Relaxed point defects in AlAs (F-43m)

Each is one defect in a periodic cell, named by the atoms that it adds and removes. Nearby atoms may have rearranged, and its site needn't be the most stable one. Unless it was free, the lattice is the bulk crystal's, which may come from another functional.

One As vacancy (Al27As26, charge -3), loosely relaxed in r2SCAN+rVV10:
53
Lattice="-8.498 0 8.498 0 8.498 8.498 -8.498 8.498 0" pbc="T T T"
Al -11.234 8.495 2.814
As -9.774 9.959 4.139
As -4.24 4.248 4.236
As -7.092 7.07 4.236
Al -5.677 5.67 5.65
Al -8.514 8.474 5.638
Al -14.144 8.471 5.679
Al -11.337 11.291 5.655
As -7.09 4.257 7.07
As -9.948 7.105 7.098
As -4.231 7.082 7.062
As -7.083 9.908 7.074
As -9.929 12.738 7.074
As -12.889 9.956 7.181
Al -11.207 2.819 8.51
Al -8.519 5.648 8.489
Al -14.133 5.669 8.488
Al -11.423 8.493 8.504
Al -5.648 8.491 8.487
Al -8.511 11.316 8.494
Al -11.338 14.157 8.531
Al -16.531 8.762 8.704
Al -6.314 2.632 8.826
As -12.868 12.68 9.837
As -9.822 15.637 9.846
As -7.076 7.087 9.912
As -9.949 9.91 9.91
As -4.212 9.909 9.906
As -7.083 12.736 9.907
As -9.788 4.186 9.989
As -12.844 7.143 9.965
Al -16.353 11.152 11.003
Al -14.622 8.776 11.094
Al -11.33 5.664 11.274
Al -8.512 8.491 11.329
Al -11.439 11.321 11.316
Al -5.654 11.316 11.32
Al -14.13 14.15 11.337
Al -8.527 14.169 11.328
As -9.937 7.083 12.748
As -12.839 9.852 12.691
As -7.078 9.907 12.743
As -9.955 12.718 12.715
As -12.698 15.604 12.724
As -15.557 12.76 12.76
Al -14.125 11.33 14.15
Al -8.496 5.665 14.159
Al -11.33 8.576 14.157
Al -8.523 11.33 14.175
Al -11.325 14.152 14.163
As -9.812 9.846 15.625
As -12.693 12.716 15.61
As -15.569 15.556 15.568

One As vacancy (Al27As26, charge +1), relaxed in r2SCAN+rVV10:
53
Lattice="-8.498 0 8.498 0 8.498 8.498 -8.498 8.498 0" pbc="T T T"
Al -2.826 5.663 2.848
Al -5.605 8.452 2.885
As -4.255 4.249 4.234
As -7.103 7.088 4.238
As -9.899 9.9 4.229
Al -2.831 2.862 5.659
Al -5.643 5.662 5.663
Al -0.018 5.666 5.658
Al -8.499 8.501 5.677
Al -2.828 8.486 5.664
Al -5.669 11.331 5.674
As -7.094 4.239 7.082
As -9.915 7.078 7.071
As -4.252 7.092 7.08
As -12.76 9.9 7.088
As -7.08 9.915 7.08
As -9.905 12.747 7.084
Al -8.498 5.674 8.49
Al -2.833 5.666 8.472
Al -11.309 8.5 8.487
Al -5.67 8.5 8.499
Al -14.196 11.307 8.514
Al -8.493 11.323 8.497
Al -2.846 11.33 8.492
Al -5.67 14.145 8.493
As -9.905 4.239 9.892
As -12.75 7.088 9.883
As -7.08 7.081 9.907
As -9.909 9.914 9.909
As -4.252 9.915 9.908
As -12.761 12.732 9.92
As -7.08 12.743 9.909
As -9.901 15.594 9.929
Al -5.665 5.672 11.325
Al -8.489 8.497 11.318
Al -2.849 8.499 11.327
Al -16.972 11.31 11.292
Al -11.316 11.33 11.32
Al -5.668 11.322 11.321
Al -8.494 14.145 11.32
As -9.909 7.092 12.738
As -12.742 9.938 12.745
As -7.082 9.914 12.736
As -15.568 12.733 12.729
As -9.916 12.753 12.741
As -12.745 15.576 12.741
Al -5.662 8.498 14.139
Al -8.495 11.33 14.142
Al -11.331 14.163 14.156
As -9.912 9.936 15.574
As -12.745 12.753 15.571
As -15.559 15.594 15.585
Al -8.517 8.499 16.97

One As vacancy (Al27As26, charge -1), loosely relaxed in r2SCAN+rVV10:
53
Lattice="-8.498 0 8.498 0 8.498 8.498 -8.498 8.498 0" pbc="T T T"
Al -8.501 5.75 2.793
Al -11.264 8.492 2.795
Al -8.035 10.913 2.9
Al -5.969 8.87 2.971
As -4.237 4.246 4.223
As -7.103 7.092 4.301
As -9.869 9.867 4.275
Al -2.827 2.836 5.655
Al -11.332 5.669 5.662
Al -5.651 5.657 5.653
Al -0.006 5.659 5.66
Al -2.829 8.476 5.659
Al -8.527 8.443 5.756
Al -5.607 11.37 5.767
As -7.127 4.239 7.005
As -12.786 9.874 7.041
As -4.246 7.071 7.087
As -7.079 9.915 7.114
As -9.917 12.744 7.089
As -9.957 7.04 7.166
Al -8.195 0.403 8.372
Al -6.103 2.47 8.399
Al -11.246 2.845 8.524
Al -8.505 5.583 8.523
Al -14.16 5.755 8.53
Al -11.402 8.493 8.528
Al -5.656 8.487 8.511
Al -8.5 11.332 8.518
Al -11.338 14.152 8.515
As -12.928 12.582 9.793
As -9.775 15.739 9.8
As -7.08 7.053 9.906
As -9.943 9.918 9.911
As -4.22 9.918 9.904
As -7.081 12.781 9.907
As -9.725 4.071 10.029
As -12.885 7.238 10.023
Al -11.313 5.65 11.292
Al -8.503 8.487 11.301
Al -11.412 11.341 11.295
Al -5.661 11.333 11.298
Al -14.159 14.086 11.299
As -9.965 12.807 12.643
As -9.913 7.071 12.726
As -7.084 9.916 12.701
As -12.708 15.539 12.657
As -12.725 9.954 12.832
As -15.535 12.72 12.798
Al -8.552 11.373 14.048
Al -5.636 8.45 14.064
As -9.929 9.957 15.485
As -15.561 15.608 15.53
As -12.701 12.805 15.675

One As vacancy (Al27As26, charge -2, atomic moments summing to 0.3 μB), loosely relaxed in r2SCAN+rVV10:
53
Lattice="-8.498 0 8.498 0 8.498 8.498 -8.498 8.498 0" pbc="T T T"
Al -8.501 5.719 2.812
Al -11.238 8.504 2.805
As -4.239 4.24 4.237
As -9.79 9.931 4.18
As -7.081 7.082 4.276
Al -0.004 5.644 5.647
Al -5.667 5.643 5.67
Al -11.326 5.675 5.662
Al -8.513 8.47 5.688
Al -11.334 11.3 5.661
As -7.109 4.223 7.064
As -9.949 7.089 7.125
As -4.241 7.069 7.081
As -12.871 9.929 7.144
As -7.075 9.916 7.096
As -9.925 12.736 7.083
Al -8.177 0.319 8.486
Al -11.235 2.841 8.512
Al -8.513 5.625 8.499
Al -14.152 5.717 8.507
Al -11.415 8.502 8.512
Al -5.651 8.491 8.503
Al -8.504 11.324 8.508
Al -11.342 14.144 8.53
Al -6.29 2.494 8.697
As -12.901 12.631 9.825
As -9.799 15.684 9.821
As -7.078 7.073 9.912
As -9.948 9.918 9.913
As -4.212 9.917 9.905
As -7.079 12.761 9.907
As -9.759 4.136 9.998
As -12.855 7.184 9.992
Al -16.405 11.027 11.132
Al -11.323 5.647 11.279
Al -8.509 8.493 11.315
Al -14.48 8.818 11.305
Al -11.417 11.344 11.309
Al -5.656 11.324 11.31
Al -14.136 14.128 11.323
As -9.924 7.068 12.731
As -7.082 9.913 12.722
As -9.952 12.777 12.682
As -12.699 15.591 12.695
As -12.763 9.911 12.776
As -15.541 12.73 12.762
Al -8.535 11.357 14.109
Al -14.14 16.967 14.131
Al -11.333 8.502 14.153
Al -14.116 11.356 14.209
As -9.898 9.909 15.531
As -15.576 15.573 15.537
As -12.699 12.772 15.637

One As vacancy (Al27As26, charge -4, atomic moments summing to 0.4 μB), loosely relaxed in r2SCAN+rVV10:
53
Lattice="-8.498 0 8.498 0 8.498 8.498 -8.498 8.498 0" pbc="T T T"
Al -5.66 2.837 2.827
Al -8.52 5.701 2.847
Al -11.264 8.477 2.837
As -4.248 4.27 4.24
As -7.054 7.127 4.193
As -9.835 9.957 4.175
Al -8.511 8.469 5.615
Al -8.498 2.826 5.726
Al -5.717 5.678 5.657
Al -14.139 8.469 5.699
Al -11.336 11.302 5.656
As -7.023 4.193 7.136
As -9.909 7.07 7.089
As -4.239 7.094 7.06
As -7.089 9.913 7.064
As -12.823 9.952 7.141
As -9.924 12.765 7.073
Al -11.237 2.821 8.496
Al -8.497 5.598 8.491
Al -14.133 5.7 8.472
Al -11.39 8.474 8.477
Al -5.658 8.495 8.487
Al -8.504 11.336 8.488
Al -11.34 14.173 8.544
Al -16.546 8.861 8.85
Al -14.683 10.987 8.921
As -12.833 12.678 9.842
As -12.814 7.144 9.947
As -7.078 7.071 9.912
As -9.934 9.912 9.898
As -4.227 9.91 9.916
As -7.081 12.764 9.906
As -9.848 15.637 9.863
As -9.825 4.182 9.983
Al -14.618 8.894 10.929
Al -16.504 11.032 10.941
Al -11.332 5.679 11.265
Al -8.505 8.495 11.328
Al -11.41 11.326 11.326
Al -14.148 14.104 11.333
As -9.932 7.094 12.749
As -12.839 9.855 12.66
As -15.622 12.713 12.704
As -9.915 12.71 12.736
As -12.731 15.569 12.732
As -7.07 9.908 12.751
Al -14.148 11.33 14.102
Al -11.335 8.597 14.154
Al -11.319 14.137 14.16
Al -16.96 14.179 14.158
As -12.726 12.713 15.585
As -15.6 15.613 15.607
As -9.818 9.841 15.653

One Al vacancy (Al26As27, charge -3), relaxed in r2SCAN+rVV10:
53
Lattice="-8.498 0 8.498 0 8.498 8.498 -8.498 8.498 0" pbc="T T T"
As -4.255 4.271 4.245
As -7.096 7.092 4.211
As -9.932 9.925 4.222
Al -8.509 8.501 5.636
Al -5.683 5.697 5.669
Al -11.323 11.342 5.673
As -7.077 4.234 7.074
As -9.921 7.077 7.076
As -4.225 7.087 7.086
As -12.771 9.925 7.067
As -7.085 9.916 7.08
As -9.915 12.791 7.083
Al -8.501 5.636 8.498
Al -11.358 8.5 8.49
Al -5.644 8.498 8.503
Al -8.503 11.358 8.495
Al -14.238 11.259 8.573
Al -11.286 14.218 8.594
As -15.742 9.787 9.751
As -9.832 15.693 9.816
As -9.925 4.234 9.921
As -12.782 7.091 9.904
As -7.079 7.075 9.92
As -9.917 9.916 9.915
As -4.234 9.925 9.926
As -12.758 12.725 9.894
As -7.093 12.793 9.905
Al -14.25 8.598 11.244
Al -11.326 5.697 11.319
Al -16.922 11.258 11.255
Al -5.686 11.343 11.315
Al -14.152 14.127 11.345
Al -8.605 14.222 11.273
Al -11.29 16.908 11.28
Al -8.494 8.498 11.358
Al -11.353 11.33 11.356
As -15.604 12.725 12.739
As -12.748 15.581 12.748
As -9.911 7.088 12.778
As -12.746 9.87 12.75
As -7.073 9.924 12.77
As -9.89 12.724 12.759
Al -14.141 11.329 14.142
Al -8.578 11.25 14.245
Al -11.344 14.125 14.151
Al -16.9 14.22 14.215
Al -14.212 16.908 14.209
Al -11.245 8.592 14.254
As -12.737 12.723 15.605
As -15.675 15.693 15.668
As -9.745 9.767 15.755
Al -11.255 11.25 16.92
Al -14.218 14.221 16.894

One Al vacancy (Al26As27, charge -2, atomic moments summing to 0.5 μB), relaxed in r2SCAN+rVV10:
53
Lattice="-8.498 0 8.498 0 8.498 8.498 -8.498 8.498 0" pbc="T T T"
As -4.255 4.267 4.246
As -7.082 7.103 4.222
As -9.903 9.943 4.225
Al -8.504 8.502 5.644
Al -2.837 2.832 5.662
Al -5.686 5.687 5.667
As -7.08 4.236 7.079
As -9.916 7.088 7.082
As -4.238 7.095 7.068
As -12.772 9.942 7.095
As -7.081 9.924 7.075
As -9.924 12.762 7.073
Al -8.5 5.641 8.498
Al -11.352 8.501 8.495
Al -5.651 8.498 8.497
Al -8.504 11.343 8.494
Al -11.326 14.185 8.525
Al -14.256 11.267 8.587
As -15.748 9.758 9.748
As -9.919 4.236 9.92
As -12.774 7.102 9.918
As -7.084 7.085 9.915
As -9.922 9.923 9.919
As -4.239 9.941 9.9
As -12.765 12.735 9.902
As -7.086 12.765 9.913
As -9.888 15.594 9.877
Al -16.906 11.268 11.239
Al -11.329 5.686 11.315
Al -8.5 8.498 11.348
Al -2.796 8.502 11.285
Al -14.242 8.607 11.254
Al -5.674 11.337 11.325
Al -14.159 14.152 11.336
Al -8.539 14.183 11.321
Al -11.354 11.337 11.355
As -15.593 12.735 12.731
As -12.748 15.601 12.748
As -9.927 7.095 12.762
As -12.744 9.884 12.753
As -7.098 9.941 12.761
As -9.903 12.729 12.771
Al -14.141 11.337 14.142
Al -5.712 8.501 14.204
Al -11.25 8.597 14.246
Al -16.966 14.185 14.171
Al -11.337 14.15 14.159
Al -8.585 11.258 14.26
As -12.726 12.729 15.593
As -15.617 15.594 15.612
As -9.735 9.741 15.762
Al -11.236 11.258 16.914
Al -14.175 14.183 16.96

One interstitial As atom (Al27As28, charge +1), loosely relaxed in r2SCAN+rVV10:
55
Lattice="-8.498 0 8.498 0 8.498 8.498 -8.498 8.498 0" pbc="T T T"
As -0.556 1.801 1.678
Al -5.629 2.807 2.825
Al -8.454 5.67 2.789
Al -11.258 8.529 2.827
Al -2.842 5.618 2.918
Al -8.798 11.617 3.556
As -7.111 7.165 4.197
As -4.275 4.233 4.297
As -10.135 9.88 4.59
Al -5.682 5.745 5.612
Al -14.102 8.464 5.64
Al -11.278 5.629 5.653
Al -8.478 8.487 5.745
Al -5.576 11.276 5.707
Al -11.459 11.38 5.872
As -7.085 4.287 6.988
As -4.221 7.105 7.036
As -9.892 7.033 7.118
As -7.044 9.92 7.101
As -9.876 12.771 7.107
As -12.779 9.857 7.178
Al -5.598 2.981 8.386
Al -8.398 5.673 8.487
Al -2.792 5.723 8.479
Al -11.284 8.465 8.532
Al -5.607 8.503 8.487
Al -8.463 11.332 8.512
As -15.323 9.739 9.471
As -9.859 4.263 9.907
As -12.69 7.014 9.921
As -7.023 7.092 9.902
As -9.876 9.908 9.911
As -4.198 9.91 9.912
As -7.027 12.735 9.914
As -12.696 12.791 9.885
As -9.829 15.622 9.873
Al -14.141 8.493 11.266
Al -8.457 8.485 11.311
Al -11.299 11.338 11.289
Al -14.094 14.197 11.297
As -9.853 7.038 12.717
As -12.742 9.918 12.67
As -7.024 9.877 12.727
As -9.876 12.76 12.688
As -12.663 15.57 12.73
As -15.414 12.787 12.815
Al -11.329 8.467 14.047
Al -8.462 11.316 14.068
Al -16.944 14.132 14.155
As -9.869 9.853 15.407
As -15.457 15.444 15.491
As -12.63 12.682 15.592
Al -8.43 8.367 16.729
Al -11.213 11.208 16.962
Al -14.075 14.083 16.984

One interstitial As atom (Al27As28, charge +3), loosely relaxed in r2SCAN+rVV10:
55
Lattice="-8.498 0 8.498 0 8.498 8.498 -8.498 8.498 0" pbc="T T T"
Al -0.011 0.009 0.016
Al -2.801 2.801 0.041
Al -5.723 5.718 0.04
Al -2.804 0.029 2.809
Al -0.034 2.801 2.806
Al -8.487 5.713 2.806
Al -5.725 8.484 2.804
Al -5.666 2.856 2.859
Al -2.855 5.672 2.858
As -4.261 4.269 4.264
As -7.093 7.09 4.273
As -9.933 9.935 4.272
Al -8.515 8.51 5.642
Al -5.718 0.034 5.719
Al -8.486 2.806 5.72
Al -2.856 2.856 5.667
Al -5.669 5.671 5.671
Al -0.034 5.718 5.727
Al -2.798 8.483 5.73
Al -11.223 5.789 5.794
Al -5.802 11.211 5.809
As -7.092 4.279 7.094
As -4.271 7.089 7.096
As -12.751 9.937 7.087
As -9.934 12.751 7.085
As -9.87 7.162 7.159
As -7.167 9.858 7.17
Al -5.717 2.806 8.488
Al -8.512 5.644 8.512
Al -2.8 5.713 8.49
Al -11.384 8.516 8.513
Al -5.638 8.51 8.518
Al -8.516 11.38 8.518
As -9.929 4.279 9.934
As -12.751 7.092 9.934
As -7.159 7.162 9.87
As -15.601 9.921 9.917
As -9.87 9.868 9.87
As -4.27 9.933 9.937
As -12.752 12.752 9.914
As -7.085 12.752 9.939
As -9.916 15.601 9.92
Al -5.791 5.79 11.221
Al -11.23 11.233 11.233
Al -8.512 8.517 11.385
As -9.929 7.091 12.754
As -12.76 9.91 12.766
As -7.088 9.936 12.752
As -15.602 12.749 12.775
As -12.779 12.733 12.784
As -9.914 12.752 12.757
As -12.761 15.602 12.766
As -9.913 9.922 15.606
As -12.769 12.75 15.61
As -15.599 15.605 15.604

One interstitial As atom (Al27As28, charge -1), loosely relaxed in r2SCAN+rVV10:
55
Lattice="-8.498 0 8.498 0 8.498 8.498 -8.498 8.498 0" pbc="T T T"
As -4.218 4.22 4.218
As -7.061 7.054 4.198
As -9.896 9.888 4.221
Al -5.5 0.238 5.502
Al -8.48 2.883 5.634
Al -5.621 5.661 5.623
Al -8.483 8.457 5.628
Al -11.301 11.297 5.64
Al -5.641 11.285 5.647
As -9.901 12.66 7.021
As -7.057 4.279 7.058
As -9.913 7.058 7.053
As -4.197 7.055 7.062
As -7.056 9.85 7.058
As -12.696 9.965 7.101
As -7.947 15.164 7.949
Al -5.633 2.882 8.481
Al -8.49 5.664 8.493
Al -11.323 8.466 8.478
Al -5.627 8.458 8.486
Al -8.472 11.283 8.472
Al -11.258 14.122 8.464
Al -8.622 0.245 8.616
As -9.893 4.22 9.898
As -12.748 7.044 9.865
As -7.051 7.059 9.918
As -9.896 9.879 9.896
As -4.219 9.887 9.899
As -15.512 9.967 9.913
As -7.017 12.656 9.896
As -12.712 12.756 9.907
As -9.951 15.564 9.954
Al -11.305 5.648 11.306
Al -14.136 8.467 11.288
Al -8.477 8.469 11.325
Al -16.973 11.295 11.315
Al -11.307 11.305 11.307
Al -5.638 11.296 11.302
Al -8.457 14.12 11.256
Al -11.305 16.986 11.31
Al -14.155 14.125 11.362
As -9.867 7.045 12.748
As -12.72 9.88 12.718
As -7.1 9.965 12.7
As -15.595 12.66 12.719
As -9.904 12.756 12.709
As -12.663 15.568 12.668
Al -11.29 8.469 14.136
Al -11.354 14.123 14.157
Al -16.924 14.162 14.196
As -14.677 15.161 14.675
As -9.917 9.969 15.511
As -12.708 12.656 15.598
Al -14.192 14.161 16.917
Al -11.309 11.296 16.979

One interstitial As atom (Al27As28, charge -3), relaxed in r2SCAN+rVV10:
55
Lattice="-8.498 0 8.498 0 8.498 8.498 -8.498 8.498 0" pbc="T T T"
Al -2.858 2.856 0.03
Al -5.69 5.665 0.058
Al -2.823 0.057 2.831
Al -8.437 5.665 2.814
Al -5.678 8.434 2.822
Al -0.023 2.853 2.862
As -4.251 4.264 4.248
As -7.097 7.091 4.252
As -9.904 9.924 4.257
Al -8.479 2.863 5.635
Al -5.672 0.06 5.674
Al -2.826 2.845 5.672
Al -5.676 5.677 5.679
Al -0.053 5.66 5.689
Al -2.828 8.443 5.671
Al -8.514 8.475 5.681
As -9.951 7.036 7.046
As -7.095 4.251 7.093
As -4.247 7.089 7.103
As -12.739 9.923 7.092
As -7.083 9.889 7.088
As -9.9 12.738 7.1
Al -8.503 0.047 8.493
Al -5.644 2.85 8.47
Al -8.493 5.693 8.505
Al -2.808 5.661 8.451
Al -11.315 8.477 8.484
Al -5.681 8.471 8.521
Al -8.498 11.307 8.5
As -12.699 12.758 9.728
As -9.901 4.25 9.906
As -12.746 7.09 9.896
As -15.565 9.939 9.931
As -9.91 9.891 9.917
As -4.255 9.919 9.907
As -7.099 12.738 9.897
As -9.903 15.603 9.909
As -7.031 7.026 9.97
Al -11.32 5.677 11.32
Al -8.478 8.473 11.319
Al -5.675 11.341 11.323
Al -11.367 11.311 11.359
Al -14.064 14.1 11.425
As -12.757 9.653 12.74
As -7.094 9.924 12.743
As -9.738 12.777 12.689
As -9.898 7.089 12.75
As -12.736 12.651 12.763
As -15.757 12.762 12.802
As -12.744 15.803 12.753
Al -14.131 11.31 14.14
Al -11.417 14.115 14.09
As -9.939 9.949 15.556
As -15.588 15.604 15.588
As -12.802 12.77 15.773

One interstitial As atom (Al27As28, charge +2, atomic moments summing to 0.5 μB), loosely relaxed in r2SCAN+rVV10:
55
Lattice="-8.498 0 8.498 0 8.498 8.498 -8.498 8.498 0" pbc="T T T"
Al -0.014 0.023 0.015
Al -2.822 2.807 0.076
Al -5.712 5.716 0.085
Al -0.062 2.806 2.829
Al -8.453 5.716 2.817
Al -5.661 2.832 2.868
Al -2.862 5.692 2.867
As -4.264 4.267 4.265
As -7.077 7.125 4.267
As -9.951 9.901 4.266
Al -8.462 2.809 5.701
Al -2.865 2.833 5.661
Al -5.664 5.692 5.664
Al -0.072 5.717 5.716
Al -8.52 8.505 5.661
Al -11.24 5.687 5.797
Al -5.798 11.291 5.817
As -7.084 4.29 7.08
As -9.887 7.123 7.141
As -4.268 7.128 7.075
As -12.76 9.899 7.069
As -9.946 12.74 7.073
As -7.155 9.875 7.159
Al -2.811 5.717 8.445
Al -5.701 2.809 8.455
Al -8.511 5.646 8.516
Al -11.367 8.507 8.506
Al -5.657 8.504 8.524
Al -8.513 11.38 8.514
As -12.734 12.755 9.822
As -9.939 4.289 9.95
As -7.134 7.12 9.894
As -9.869 9.876 9.872
As -15.606 9.953 9.913
As -9.904 15.579 9.904
As -12.757 7.128 9.954
As -4.263 9.896 9.958
As -7.078 12.74 9.954
Al -5.776 5.684 11.234
Al -11.222 11.296 11.216
Al -14.208 8.543 11.318
Al -11.304 16.97 11.313
Al -8.503 8.506 11.37
As -9.843 12.759 12.742
As -9.948 7.126 12.76
As -7.07 9.9 12.764
As -12.762 9.98 12.76
As -15.681 12.753 12.79
As -12.77 12.788 12.761
As -12.754 15.561 12.767
Al -11.316 8.545 14.207
Al -14.211 16.969 14.214
As -9.915 9.953 15.61
As -15.614 15.579 15.622
As -12.781 12.757 15.701

One interstitial As atom (Al27As28, charge -2, atomic moments summing to 0.4 μB), relaxed in r2SCAN+rVV10:
55
Lattice="-8.498 0 8.498 0 8.498 8.498 -8.498 8.498 0" pbc="T T T"
Al -2.844 2.846 0.058
Al -5.704 5.671 0.092
Al -2.809 0.092 2.827
Al -5.697 8.407 2.816
As -4.251 4.262 4.249
As -7.124 7.055 4.245
As -9.878 9.943 4.262
Al -5.691 0.09 5.679
Al -5.693 5.656 5.674
Al -2.815 8.417 5.672
Al -8.505 8.478 5.678
Al -11.322 11.342 5.67
Al -8.469 14.146 5.679
As -7.131 4.24 7.073
As -9.938 7.058 7.066
As -4.265 7.076 7.083
As -12.73 9.922 7.09
As -7.079 9.892 7.09
As -9.874 12.742 7.067
Al -5.665 2.838 8.441
Al -2.802 5.661 8.417
Al -8.509 0.034 8.491
Al -8.489 5.691 8.509
Al -11.321 8.482 8.493
Al -5.674 8.474 8.513
Al -8.498 11.305 8.5
As -12.702 12.746 9.695
As -9.869 4.239 9.926
As -12.731 7.08 9.913
As -15.558 9.926 9.918
As -9.907 9.889 9.916
As -4.27 9.922 9.911
As -7.127 12.745 9.929
As -9.933 15.606 9.894
As -7.032 7.044 9.958
Al -11.308 5.657 11.322
Al -8.483 8.469 11.324
Al -11.427 11.257 11.307
Al -5.68 11.344 11.328
Al -8.523 14.158 11.313
Al -16.957 11.346 11.367
Al -13.996 14.167 11.36
As -12.759 9.647 12.737
As -7.119 9.943 12.738
As -9.879 12.771 12.701
As -9.877 7.052 12.756
As -12.713 12.722 12.769
As -15.604 12.753 12.788
As -12.742 15.858 12.756
Al -8.541 11.352 14.125
Al -14.063 11.26 14.188
Al -11.472 14.195 14.167
As -9.953 9.938 15.567
As -15.571 15.604 15.599
As -12.802 12.767 15.808

One interstitial Al atom (Al28As27, charge +3), relaxed in r2SCAN+rVV10:
55
Lattice="-8.498 0 8.498 0 8.498 8.498 -8.498 8.498 0" pbc="T T T"
Al -0.054 0.043 0.062
Al -2.74 2.727 0.074
Al -5.643 5.656 0.142
Al -0.065 2.73 2.749
Al -2.753 0.041 2.761
Al -5.648 2.832 2.84
Al -2.839 5.642 2.844
Al -8.465 5.651 2.842
Al -5.655 8.462 2.847
As -4.238 4.233 4.243
As -7.059 7.058 4.247
As -9.902 9.889 4.274
Al -0.137 5.66 5.646
Al -5.658 0.142 5.657
Al -8.475 2.835 5.661
Al -2.833 2.831 5.653
Al -5.65 5.64 5.655
Al -11.171 5.657 5.665
Al -8.459 8.46 5.654
Al -2.842 8.464 5.658
Al -5.65 11.174 5.654
As -7.067 4.237 7.067
As -9.882 7.098 7.102
As -4.241 7.06 7.063
As -12.712 9.925 7.099
As -7.088 9.89 7.091
As -9.917 12.718 7.086
Al -5.66 2.836 8.475
Al -8.467 5.643 8.467
Al -2.836 5.654 8.47
Al -11.307 8.503 8.501
Al -5.648 8.462 8.462
Al -8.488 11.319 8.491
As -9.9 4.268 9.907
As -12.702 7.097 9.928
As -7.103 7.102 9.88
As -15.535 9.892 9.907
As -9.906 9.925 9.9
As -4.269 9.888 9.909
As -12.721 12.722 9.886
As -7.082 12.716 9.921
As -9.901 15.534 9.908
Al -5.665 5.661 11.171
Al -8.504 8.507 11.303
Al -11.315 11.323 11.313
As -9.924 7.101 12.704
As -12.712 9.89 12.714
As -7.101 9.926 12.711
As -15.571 12.735 12.733
As -9.887 12.72 12.721
As -12.75 15.56 12.751
Al -14.151 14.135 14.16
As -9.9 9.89 15.541
As -12.725 12.729 15.578
As -15.557 15.558 15.561

One interstitial Al atom (Al28As27, charge +2, atomic moments summing to 0.4 μB), relaxed in r2SCAN+rVV10:
55
Lattice="-8.498 0 8.498 0 8.498 8.498 -8.498 8.498 0" pbc="T T T"
Al -0.067 0.043 0.078
Al -2.757 2.744 0.057
Al -5.657 5.66 0.113
Al -2.731 0.04 2.747
Al -0.05 2.738 2.762
Al -5.647 2.823 2.836
Al -2.834 5.646 2.838
Al -8.473 5.653 2.836
Al -5.659 8.471 2.838
As -4.236 4.233 4.241
As -7.062 7.061 4.245
As -9.897 9.899 4.263
Al -8.469 8.469 5.649
Al -5.657 0.072 5.654
Al -8.476 2.825 5.661
Al -2.83 2.823 5.653
Al -5.649 5.643 5.655
Al -11.198 5.661 5.652
Al -0.105 5.66 5.656
Al -2.833 8.473 5.663
Al -5.655 11.192 5.654
As -7.066 4.235 7.068
As -9.885 7.092 7.093
As -4.239 7.063 7.067
As -12.725 9.912 7.083
As -7.086 9.887 7.09
As -9.919 12.721 7.085
Al -5.658 2.825 8.477
Al -8.47 5.644 8.473
Al -2.83 5.654 8.478
Al -11.314 8.499 8.493
Al -5.644 8.47 8.474
Al -8.491 11.318 8.493
As -9.901 4.263 9.906
As -12.714 7.092 9.922
As -7.093 7.094 9.886
As -15.545 9.9 9.909
As -9.906 9.914 9.902
As -4.256 9.897 9.905
As -12.725 12.723 9.887
As -7.082 12.718 9.923
As -9.899 15.54 9.907
Al -5.656 5.661 11.206
Al -8.495 8.5 11.311
Al -11.316 11.321 11.314
As -9.919 7.095 12.716
As -12.717 9.89 12.72
As -7.086 9.913 12.723
As -15.586 12.719 12.72
As -9.886 12.72 12.723
As -12.712 15.582 12.714
Al -14.155 14.155 14.153
As -9.904 9.901 15.552
As -12.718 12.721 15.587
As -15.592 15.582 15.596
